Relaxed point defects in ZnIn2GeN4 (Pmn21)

Each is one defect in a periodic cell, named by the atoms that it adds and removes. Nearby atoms may have rearranged, and its site needn't be the most stable one. Unless it was free, the lattice is the bulk crystal's, which may come from another functional.

In in place of one Ge atom (Ge7In17N32Zn8, charge -1), relaxed in r2SCAN:
64
Lattice="6.7436 5.8126 -5.4572 6.7436 -5.8126 -5.4572 -6.7436 5.8126 -5.4572" pbc="T T T"
Ge 6.744 4.845 -13.639
N 5.149 4.008 -13.072
N 8.339 4.009 -13.072
N 3.346 6.712 -12.772
Zn 0.001 0.917 -10.9
Ge 3.373 0.98 -10.918
Zn 6.743 0.951 -10.873
Ge 10.114 0.98 -10.918
In 1.706 3.917 -10.948
In 5.044 3.933 -10.915
In 8.444 3.933 -10.916
Ge 3.368 6.78 -10.911
In 1.703 9.757 -10.915
N 1.786 1.838 -10.356
N 1.797 7.676 -10.35
N 4.929 1.865 -10.322
N 8.558 1.866 -10.323
N 0 4.887 -10.265
N 3.367 -0.742 -10.204
N 10.121 -0.742 -10.204
N 3.368 5.052 -10.21
N 6.744 4.873 -10.057
N 0.001 10.688 -10.052
Ge 6.744 -0.982 -8.201
Zn 3.382 -0.914 -8.183
Zn 10.106 -0.914 -8.183
In -1.705 1.857 -8.182
In 1.706 1.858 -8.182
In 5.056 1.894 -8.173
In 8.433 1.894 -8.174
In 0.001 4.84 -8.168
Ge 6.744 4.827 -8.187
Zn 3.398 4.879 -8.173
In -1.682 7.737 -8.184
In 1.683 7.737 -8.184
N 5.158 -1.866 -7.666
N 8.331 -1.866 -7.665
N -1.784 3.866 -7.552
N 1.785 3.866 -7.552
N 5.181 3.968 -7.611
N 8.307 3.968 -7.611
N 0.001 0.766 -7.492
N 6.745 0.766 -7.536
N 0.001 6.789 -7.397
N 3.398 0.899 -7.315
N -3.368 6.748 -7.33
N 3.369 6.748 -7.33
In 5.038 -1.896 -5.492
Zn 0.001 0.913 -5.456
Zn 6.745 0.928 -5.493
Ge 3.377 0.968 -5.453
In 5.041 3.944 -5.458
In -1.717 3.906 -5.432
In 1.718 3.906 -5.432
N 4.957 -3.975 -4.899
N -1.789 1.817 -4.873
N 1.79 1.817 -4.874
N 4.947 1.863 -4.893
N 3.376 -0.761 -4.753
N 0.001 4.878 -4.62
Zn 3.346 -0.933 -2.716
In -1.671 1.861 -2.724
In 1.673 1.861 -2.725
N 0.001 0.741 -2.022
